Relaxed structures from a DFT study of the reaction Mg(C5H5)2(g) + H* → MgC5H5* + C5H6(g) (exchange with a surface group; the molecule's C atom bonds to the surface group's H atom, and the rest of the molecule stays on the surface) at a surface Al atom on H-covered AlN(0001)

They can include metastable forms and reference structures, such as a clean host or a free molecule. Learned potentials proposed many of the starting structures, and made any amorphous part.

A slab (Al48B3C10F9H28MgN48), relaxed in r2SCAN+rVV10 with the first 45 atoms held:
147
Lattice="10.7519 0 0 -5.3759 9.3114 0 0 0 27.5" pbc="T T F"
F 3.006 1.156 6
F 8.248 2.026 6
F -0.502 3.026 6
F -2.37 4.259 6
F 2.872 5.129 6
F 4.874 6.13 6
F 3.006 7.363 6
F -2.504 8.233 6
F -0.502 9.234 6
B 3.584 0 6.457
B -1.792 3.104 6.457
B 3.584 6.208 6.457
H 8.96 0 6.987
H 0.896 1.552 6.987
H 6.272 1.552 6.987
H 3.584 3.104 6.987
H 0.896 4.656 6.987
H 6.272 4.656 6.987
H -1.792 6.208 6.987
H -4.48 7.76 6.987
H 0.896 7.76 6.987
N 3.584 0 7.997
N 8.96 0 7.997
N 0.896 1.552 7.997
N 6.272 1.552 7.997
N -1.792 3.104 7.997
N 3.584 3.104 7.997
N 0.896 4.656 7.997
N 6.272 4.656 7.997
N -1.792 6.208 7.997
N 3.584 6.208 7.997
N -4.48 7.76 7.997
N 0.896 7.76 7.997
Al 1.792 0 8.585
Al 7.168 0 8.585
Al -0.896 1.552 8.585
Al 4.48 1.552 8.585
Al 1.792 3.104 8.585
Al 7.168 3.104 8.585
Al -0.896 4.656 8.585
Al 4.48 4.656 8.585
Al -3.584 6.208 8.585
Al 1.792 6.208 8.585
Al -0.896 7.76 8.585
Al 4.48 7.76 8.585
N 1.782 -0.001 10.475
N 7.174 0.002 10.462
N 9.856 1.545 10.469
N 4.485 1.56 10.474
N 1.789 3.108 10.469
N 7.164 3.107 10.469
N -0.892 4.658 10.467
N 4.487 4.652 10.469
N 1.788 6.204 10.468
N 7.163 6.204 10.462
N -0.892 7.753 10.475
N 4.478 7.765 10.469
Al 3.583 0.002 11.069
Al 8.967 -0.001 11.107
Al 0.885 1.554 11.087
Al 6.283 1.558 11.088
Al -1.791 3.102 11.084
Al 3.588 3.114 11.086
Al 6.27 4.649 11.107
Al 0.889 4.667 11.102
Al -1.796 6.196 11.082
Al 3.585 6.206 11.085
Al 0.909 7.757 11.082
Al 6.261 7.753 11.088
N 3.582 0.004 12.974
N 0.883 1.558 12.964
N 6.289 1.559 12.961
N -1.788 3.099 12.974
N 3.585 3.118 12.963
N 6.269 4.646 12.988
N 0.885 4.675 12.986
N -1.803 6.189 12.951
N 3.586 6.201 12.973
N 6.257 7.748 12.961
N 0.917 7.759 12.951
N 3.593 9.309 12.988
Al 4.505 1.579 13.528
Al -0.876 7.724 13.507
Al -3.62 9.303 13.528
Al 7.173 0.004 13.597
Al 9.846 1.556 13.623
Al 1.786 3.114 13.552
Al 7.185 3.103 13.624
Al -0.916 4.649 13.614
Al 4.481 4.666 13.622
Al 1.808 6.222 13.613
Al 7.162 6.205 13.597
Al 4.472 7.744 13.625
N 4.486 1.551 15.423
N 1.782 3.121 15.413
N -0.889 7.748 15.367
N -3.586 9.305 15.423
N 7.167 0.01 15.453
N -0.875 1.55 15.52
N 7.202 3.092 15.504
N 4.471 4.637 15.52
N -0.92 4.661 15.51
N 1.8 6.231 15.51
N 7.16 6.214 15.453
N 4.473 7.723 15.504
Al -1.781 9.291 15.66
Al 0.93 1.556 16.036
Al 3.563 3.076 16.036
Al 0.884 4.676 16.007
Al 6.283 1.544 16.132
Al 6.298 4.654 16.124
Al -1.813 6.251 16.116
Al 6.273 7.746 16.132
Al 0.87 7.799 16.116
Al 3.572 9.288 16.124
Al -1.772 3.097 16.208
Al 3.58 6.187 16.208
H 1.265 1.626 17.63
H 3.335 2.821 17.63
H 0.919 4.616 17.634
H 6.145 1.587 17.722
H 6.356 4.688 17.707
H -1.8 6.538 17.669
H -4.447 7.887 17.722
H 0.614 7.93 17.669
H 3.514 9.254 17.708
H 8.003 2.416 18.238
H 4.658 6.694 18.24
C 8.961 2.957 18.329
C 3.711 6.133 18.329
Mg 1.678 3.3 18.604
H -0.587 1.13 18.842
H 4.693 4.177 18.841
H -2.547 5.011 18.884
H 2.308 7.813 18.886
C -0.774 2.176 19.023
C 3.88 4.861 19.023
C -1.847 4.217 19.078
C 2.647 6.81 19.079
C -0.202 2.949 20.017
C -0.883 4.227 20.04
C 2.924 4.75 20.016
C 2.155 5.977 20.039
H -0.678 5.036 20.724
H 1.35 6.203 20.721
H 0.463 2.571 20.792
H 2.919 3.985 20.79

A slab (Al48B3C10F9H28MgN48), relaxed in r2SCAN+rVV10 with the first 45 atoms held:
147
Lattice="10.7519 0 0 -5.3759 9.3114 0 0 0 27.5" pbc="T T F"
F 3.006 1.156 6
F 8.248 2.026 6
F -0.502 3.026 6
F -2.37 4.259 6
F 2.872 5.129 6
F 4.874 6.13 6
F 3.006 7.363 6
F -2.504 8.233 6
F -0.502 9.234 6
B 3.584 0 6.457
B -1.792 3.104 6.457
B 3.584 6.208 6.457
H 8.96 0 6.987
H 0.896 1.552 6.987
H 6.272 1.552 6.987
H 3.584 3.104 6.987
H 0.896 4.656 6.987
H 6.272 4.656 6.987
H -1.792 6.208 6.987
H -4.48 7.76 6.987
H 0.896 7.76 6.987
N 3.584 0 7.997
N 8.96 0 7.997
N 0.896 1.552 7.997
N 6.272 1.552 7.997
N -1.792 3.104 7.997
N 3.584 3.104 7.997
N 0.896 4.656 7.997
N 6.272 4.656 7.997
N -1.792 6.208 7.997
N 3.584 6.208 7.997
N -4.48 7.76 7.997
N 0.896 7.76 7.997
Al 1.792 0 8.585
Al 7.168 0 8.585
Al -0.896 1.552 8.585
Al 4.48 1.552 8.585
Al 1.792 3.104 8.585
Al 7.168 3.104 8.585
Al -0.896 4.656 8.585
Al 4.48 4.656 8.585
Al -3.584 6.208 8.585
Al 1.792 6.208 8.585
Al -0.896 7.76 8.585
Al 4.48 7.76 8.585
N -0.891 1.543 10.475
N 4.479 1.557 10.468
N 1.797 3.104 10.469
N 7.159 3.104 10.476
N -0.892 4.665 10.475
N 4.48 4.651 10.468
N -3.585 6.214 10.462
N 1.786 6.211 10.469
N -0.891 7.758 10.469
N 4.485 7.761 10.469
N -3.59 9.307 10.469
N 1.791 9.305 10.462
Al 3.582 0 11.084
Al 0.903 1.543 11.087
Al 6.264 1.542 11.083
Al -1.79 3.104 11.068
Al 3.598 3.104 11.102
Al 0.903 4.664 11.087
Al 6.264 4.665 11.083
Al -1.793 6.22 11.088
Al 3.582 6.208 11.084
Al 0.892 7.754 11.107
Al 6.267 7.765 11.107
Al 3.583 9.299 11.088
N 3.578 0.002 12.973
N 0.908 1.544 12.964
N 6.261 1.533 12.952
N -1.788 3.104 12.974
N 3.606 3.104 12.987
N 0.908 4.664 12.964
N 6.261 4.674 12.952
N -1.794 6.226 12.961
N 3.578 6.206 12.973
N 0.889 7.752 12.988
N 6.265 7.766 12.988
N 3.582 9.293 12.961
Al 9.867 1.517 13.529
Al 7.128 3.104 13.507
Al -0.885 4.691 13.529
Al 4.485 1.531 13.613
Al 1.804 3.104 13.552
Al 4.485 4.676 13.613
Al -3.583 6.214 13.597
Al 1.8 6.214 13.622
Al 4.471 7.745 13.625
Al -0.905 7.774 13.624
Al -3.576 9.305 13.622
Al 1.793 9.305 13.597
N 9.852 1.547 15.425
N 1.812 3.104 15.414
N 7.155 3.104 15.369
N -0.9 4.66 15.425
N 1.781 0.017 15.52
N 4.496 1.534 15.51
N 4.496 4.674 15.51
N -3.575 6.212 15.454
N 1.781 6.19 15.52
N 4.452 7.735 15.504
N -0.924 7.784 15.504
N 1.801 9.307 15.453
Al 8.937 3.104 15.663
Al 0.883 1.583 16.035
Al 3.608 3.104 16.006
Al 0.883 4.624 16.036
Al 6.319 1.555 16.117
Al 6.32 4.653 16.116
Al -1.805 6.214 16.132
Al 6.257 7.738 16.124
Al 0.881 7.781 16.123
Al 3.571 9.305 16.132
Al 3.568 0.014 16.207
Al 3.568 6.194 16.207
H 0.776 1.907 17.63
H 3.54 3.104 17.634
H 0.776 4.299 17.63
H 9.052 0.093 17.722
H 6.56 1.708 17.67
H 6.561 4.498 17.669
H -1.699 6.115 17.722
H 6.256 7.673 17.708
H 0.88 7.846 17.707
H 3.468 7.382 18.238
H -1.918 8.136 18.238
C 3.457 6.282 18.332
C -1.921 9.236 18.332
Mg 2.02 3.103 18.601
H 1.272 6.152 18.844
H 1.271 0.065 18.852
H 5.614 0.285 18.882
H 5.613 5.907 18.884
C 2.273 0.421 19.029
C 2.271 5.791 19.025
C 4.578 0.499 19.079
C 4.576 5.698 19.079
C 2.665 1.301 20.022
C 4.111 1.344 20.04
C 2.655 4.905 20.015
C 4.101 4.854 20.037
H 4.715 1.925 20.72
H 4.7 4.268 20.718
H 2.01 1.692 20.799
H 1.995 4.516 20.789

A slab (Al48B3C10F9H28MgN48), relaxed in r2SCAN+rVV10 with the first 45 atoms held:
147
Lattice="10.7519 0 0 -5.3759 9.3114 0 0 0 27.5" pbc="T T F"
F 3.006 1.156 6
F 8.248 2.026 6
F -0.502 3.026 6
F -2.37 4.259 6
F 2.872 5.129 6
F 4.874 6.13 6
F 3.006 7.363 6
F -2.504 8.233 6
F -0.502 9.234 6
B 3.584 0 6.457
B -1.792 3.104 6.457
B 3.584 6.208 6.457
H 8.96 0 6.987
H 0.896 1.552 6.987
H 6.272 1.552 6.987
H 3.584 3.104 6.987
H 0.896 4.656 6.987
H 6.272 4.656 6.987
H -1.792 6.208 6.987
H -4.48 7.76 6.987
H 0.896 7.76 6.987
N 3.584 0 7.997
N 8.96 0 7.997
N 0.896 1.552 7.997
N 6.272 1.552 7.997
N -1.792 3.104 7.997
N 3.584 3.104 7.997
N 0.896 4.656 7.997
N 6.272 4.656 7.997
N -1.792 6.208 7.997
N 3.584 6.208 7.997
N -4.48 7.76 7.997
N 0.896 7.76 7.997
Al 1.792 0 8.585
Al 7.168 0 8.585
Al -0.896 1.552 8.585
Al 4.48 1.552 8.585
Al 1.792 3.104 8.585
Al 7.168 3.104 8.585
Al -0.896 4.656 8.585
Al 4.48 4.656 8.585
Al -3.584 6.208 8.585
Al 1.792 6.208 8.585
Al -0.896 7.76 8.585
Al 4.48 7.76 8.585
N -0.891 1.545 10.475
N 4.479 1.558 10.468
N 1.796 3.103 10.469
N 7.162 3.102 10.476
N -0.894 4.663 10.477
N 4.482 4.651 10.468
N -3.584 6.213 10.461
N 1.783 6.211 10.467
N -0.89 7.758 10.469
N 4.484 7.764 10.469
N -3.59 9.306 10.469
N 1.791 9.306 10.464
Al 3.583 -0.001 11.084
Al 0.902 1.541 11.087
Al 6.263 1.544 11.085
Al -1.79 3.101 11.076
Al 3.596 3.105 11.099
Al 0.902 4.664 11.086
Al 6.269 4.663 11.082
Al -1.792 6.221 11.089
Al 3.58 6.21 11.077
Al 0.892 7.754 11.108
Al 6.267 7.763 11.105
Al 3.584 9.304 11.09
N 3.58 0.002 12.972
N 0.909 1.536 12.964
N 6.258 1.536 12.955
N -1.787 3.099 12.989
N 3.601 3.109 12.982
N 0.905 4.662 12.962
N 6.272 4.669 12.952
N -1.794 6.229 12.962
N 3.573 6.209 12.96
N 0.892 7.752 12.991
N 6.263 7.762 12.986
N 3.581 9.303 12.964
Al -0.875 1.515 13.55
Al 1.796 3.099 13.547
Al 7.128 3.098 13.525
Al -0.886 4.693 13.53
Al 4.478 1.538 13.61
Al 4.489 4.686 13.591
Al -3.582 6.213 13.599
Al 1.8 6.209 13.625
Al 4.463 7.747 13.612
Al -0.902 7.776 13.626
Al -3.573 9.296 13.621
Al 1.792 9.308 13.598
N 1.796 3.091 15.406
N 7.159 3.089 15.398
N -0.904 4.667 15.42
N 7.172 0.004 15.453
N -0.874 1.55 15.462
N 4.477 1.558 15.505
N 4.51 4.698 15.472
N -3.571 6.211 15.458
N 1.778 6.176 15.529
N 4.43 7.742 15.481
N -0.914 7.791 15.507
N -3.585 9.3 15.518
Al 8.947 3.105 15.669
Al 3.597 3.146 15.969
Al 0.873 4.608 16.041
Al 6.294 1.545 16.128
Al 0.92 1.553 16.064
Al 6.315 4.656 16.113
Al -1.8 6.222 16.132
Al 6.23 7.728 16.115
Al 0.892 7.78 16.121
Al 3.567 9.305 16.138
Al 3.576 0.023 16.206
Al 3.573 6.195 16.205
H 3.481 3.439 17.545
H 0.706 4.198 17.622
H 9.009 0.096 17.727
H 6.389 1.602 17.709
H 1.036 1.697 17.703
H 6.516 4.483 17.671
H -1.677 6.114 17.718
H 6.06 7.629 17.678
H 0.918 7.864 17.705
H 3.502 7.373 18.249
H -0.677 8.871 18.217
C 3.728 0.075 18.326
C 3.454 6.274 18.338
Mg 2.052 3.098 18.579
H 1.252 6.177 18.79
H -2.972 7.635 18.826
H 4.643 2.047 18.919
H 5.584 5.834 18.927
C 2.241 5.802 18.994
C -2.686 8.649 19.044
C 3.841 1.337 19.055
C 4.538 5.651 19.099
C 2.144 0.126 20.014
C 2.871 1.37 20.044
C 4.022 4.807 20.04
C 2.578 4.901 19.987
H 4.591 4.197 20.729
H 1.886 4.52 20.736
H -4.049 9.17 20.669
H 2.81 2.113 20.834

A slab (Al48B3C5F9H22MgN48), relaxed in r2SCAN+rVV10 with the first 45 atoms held:
136
Lattice="10.7519 0 0 -5.3759 9.3114 0 0 0 27.5" pbc="T T F"
F 3.006 1.156 6
F 8.248 2.026 6
F -0.502 3.026 6
F -2.37 4.259 6
F 2.872 5.129 6
F 4.874 6.13 6
F 3.006 7.363 6
F -2.504 8.233 6
F -0.502 9.234 6
B 3.584 0 6.457
B -1.792 3.104 6.457
B 3.584 6.208 6.457
H 8.96 0 6.987
H 0.896 1.552 6.987
H 6.272 1.552 6.987
H 3.584 3.104 6.987
H 0.896 4.656 6.987
H 6.272 4.656 6.987
H -1.792 6.208 6.987
H -4.48 7.76 6.987
H 0.896 7.76 6.987
N 3.584 0 7.997
N 8.96 0 7.997
N 0.896 1.552 7.997
N 6.272 1.552 7.997
N -1.792 3.104 7.997
N 3.584 3.104 7.997
N 0.896 4.656 7.997
N 6.272 4.656 7.997
N -1.792 6.208 7.997
N 3.584 6.208 7.997
N -4.48 7.76 7.997
N 0.896 7.76 7.997
Al 1.792 0 8.585
Al 7.168 0 8.585
Al -0.896 1.552 8.585
Al 4.48 1.552 8.585
Al 1.792 3.104 8.585
Al 7.168 3.104 8.585
Al -0.896 4.656 8.585
Al 4.48 4.656 8.585
Al -3.584 6.208 8.585
Al 1.792 6.208 8.585
Al -0.896 7.76 8.585
Al 4.48 7.76 8.585
N 1.789 0 10.483
N 4.486 1.548 10.473
N 9.859 1.543 10.472
N 1.785 3.104 10.456
N 7.163 3.097 10.465
N -0.894 4.663 10.472
N 4.486 4.651 10.473
N -3.581 6.214 10.46
N 1.777 6.21 10.463
N -0.893 7.759 10.482
N 4.486 7.772 10.464
N 1.793 9.31 10.467
Al 3.585 0 11.103
Al 0.891 1.552 11.096
Al 6.275 1.55 11.1
Al -1.79 3.101 11.078
Al 3.578 3.093 11.065
Al 0.895 4.66 11.095
Al 6.29 4.653 11.074
Al -1.789 6.208 11.096
Al 3.574 6.224 11.055
Al 0.898 7.759 11.103
Al 6.265 7.76 11.099
Al 3.585 9.309 11.107
N 3.572 3.092 12.926
N 6.305 4.656 12.944
N 3.568 6.228 12.928
N 3.583 0.005 13.031
N 0.892 1.556 12.974
N 6.274 1.554 12.983
N -1.79 3.1 12.965
N 0.901 4.657 12.971
N -1.792 6.209 12.973
N 0.901 7.759 12.983
N 6.26 7.754 12.983
N 3.58 9.303 12.986
Al 4.478 4.663 13.429
Al 1.751 -0.001 13.584
Al 7.168 -0.001 13.634
Al 9.848 1.546 13.598
Al 4.492 1.596 13.595
Al 1.798 3.107 13.593
Al 7.181 3.097 13.593
Al -0.892 4.652 13.592
Al -3.579 6.214 13.598
Al 1.795 6.206 13.607
Al -0.876 7.732 13.594
Al 4.464 7.748 13.628
N 4.496 4.653 15.254
N 1.767 0.001 15.494
N 7.157 0.007 15.497
N 9.855 1.543 15.465
N 4.463 1.6 15.518
N 1.813 3.106 15.469
N 7.171 3.113 15.503
N -0.89 4.658 15.457
N 1.796 6.196 15.5
N 7.159 6.198 15.489
N 4.458 7.714 15.521
N -0.901 7.754 15.493
Al 3.578 0.013 15.745
Al 6.216 4.655 15.905
Al 0.884 1.578 16.087
Al -1.768 3.105 16.08
Al 3.605 3.24 16.139
Al 0.898 4.643 16.107
Al 3.604 6.098 16.068
Al 6.278 1.547 16.2
Al -1.796 6.183 16.167
Al 6.249 7.736 16.195
Al 0.913 7.764 16.184
Al 3.573 9.301 16.173
H 0.853 1.716 17.711
H -1.65 3.104 17.704
H 0.753 4.481 17.721
H 9.01 0.051 17.76
H 6.244 1.576 17.785
H -1.806 6.126 17.754
H 0.878 7.719 17.768
H -4.411 7.782 17.778
Mg -0.056 3.092 18.834
H 0.146 0.763 20.744
C 0.064 1.839 20.766
H 8.61 2.165 20.805
H 2.195 2.51 20.777
C -1.144 2.58 20.798
C 1.144 2.761 20.776
C -0.812 3.961 20.828
C 0.602 4.071 20.818
H 1.166 4.991 20.843
H -1.512 4.782 20.87

A slab (Al48B3C5F9H22MgN48), relaxed in r2SCAN+rVV10 with the first 45 atoms held:
136
Lattice="10.7519 0 0 -5.3759 9.3114 0 0 0 27.5" pbc="T T F"
F 3.006 1.156 6
F 8.248 2.026 6
F -0.502 3.026 6
F -2.37 4.259 6
F 2.872 5.129 6
F 4.874 6.13 6
F 3.006 7.363 6
F -2.504 8.233 6
F -0.502 9.234 6
B 3.584 0 6.457
B -1.792 3.104 6.457
B 3.584 6.208 6.457
H 8.96 0 6.987
H 0.896 1.552 6.987
H 6.272 1.552 6.987
H 3.584 3.104 6.987
H 0.896 4.656 6.987
H 6.272 4.656 6.987
H -1.792 6.208 6.987
H -4.48 7.76 6.987
H 0.896 7.76 6.987
N 3.584 0 7.997
N 8.96 0 7.997
N 0.896 1.552 7.997
N 6.272 1.552 7.997
N -1.792 3.104 7.997
N 3.584 3.104 7.997
N 0.896 4.656 7.997
N 6.272 4.656 7.997
N -1.792 6.208 7.997
N 3.584 6.208 7.997
N -4.48 7.76 7.997
N 0.896 7.76 7.997
Al 1.792 0 8.585
Al 7.168 0 8.585
Al -0.896 1.552 8.585
Al 4.48 1.552 8.585
Al 1.792 3.104 8.585
Al 7.168 3.104 8.585
Al -0.896 4.656 8.585
Al 4.48 4.656 8.585
Al -3.584 6.208 8.585
Al 1.792 6.208 8.585
Al -0.896 7.76 8.585
Al 4.48 7.76 8.585
N 1.788 -0.001 10.478
N 9.859 1.542 10.469
N 4.484 1.552 10.475
N 1.789 3.105 10.458
N 7.16 3.103 10.472
N -0.892 4.663 10.468
N 4.487 4.651 10.475
N -3.585 6.208 10.466
N 1.782 6.21 10.465
N -0.892 7.758 10.478
N 4.483 7.768 10.466
N 1.793 9.31 10.463
Al 6.275 1.548 11.094
Al 0.892 1.552 11.089
Al -1.788 3.102 11.071
Al 3.581 3.1 11.077
Al 0.897 4.662 11.093
Al 6.278 4.653 11.097
Al -1.788 6.208 11.088
Al 3.578 6.216 11.069
Al 0.9 7.758 11.1
Al 6.264 7.762 11.093
Al -1.792 9.31 11.096
Al 3.584 9.308 11.102
N 3.576 3.1 12.945
N 3.574 6.216 12.95
N 3.581 0.002 13.016
N 6.277 1.549 12.973
N 0.892 1.555 12.964
N -1.786 3.101 12.955
N 0.901 4.659 12.966
N 6.286 4.656 12.99
N -1.789 6.208 12.963
N 0.903 7.76 12.977
N 6.261 7.76 12.972
N 3.578 9.304 12.976
Al 4.455 4.661 13.521
Al 1.753 0.003 13.577
Al 9.85 1.544 13.588
Al 4.494 1.586 13.581
Al 1.791 3.107 13.586
Al 7.191 3.081 13.574
Al -0.891 4.653 13.585
Al -3.569 6.234 13.578
Al 1.795 6.208 13.613
Al -0.874 7.733 13.585
Al 4.465 7.752 13.624
Al 1.794 9.307 13.629
N 4.482 4.641 15.388
N -0.895 4.66 15.449
N 1.77 0.006 15.487
N 7.159 0.007 15.493
N 9.854 1.547 15.451
N 4.477 1.576 15.485
N 1.795 3.105 15.452
N 7.183 3.103 15.485
N -3.582 6.217 15.469
N 1.787 6.202 15.496
N 4.468 7.738 15.499
N -0.904 7.751 15.482
Al 3.579 0.007 15.744
Al 6.26 4.66 15.764
Al 0.878 1.579 16.081
Al -1.759 3.104 16.074
Al 0.895 4.648 16.093
Al 6.277 1.543 16.184
Al 3.567 3.152 16.171
Al -1.789 6.187 16.16
Al 3.585 6.162 16.162
Al 6.243 7.748 16.185
Al 0.91 7.765 16.18
Al 3.578 9.306 16.163
H 9.013 0.07 17.749
H 0.833 1.708 17.704
H -1.649 3.108 17.696
H 0.763 4.48 17.709
H -1.819 6.121 17.745
H 6.23 1.637 17.767
H 0.84 7.749 17.764
H -4.402 7.769 17.766
Mg -0.044 3.09 18.826
H 0.149 0.771 20.748
C 0.057 1.847 20.764
H 8.601 2.153 20.772
H 2.182 2.536 20.801
C -1.158 2.577 20.777
C 1.129 2.778 20.785
C -0.838 3.96 20.805
C 0.575 4.083 20.814
H -1.546 4.776 20.834
H 1.131 5.009 20.842
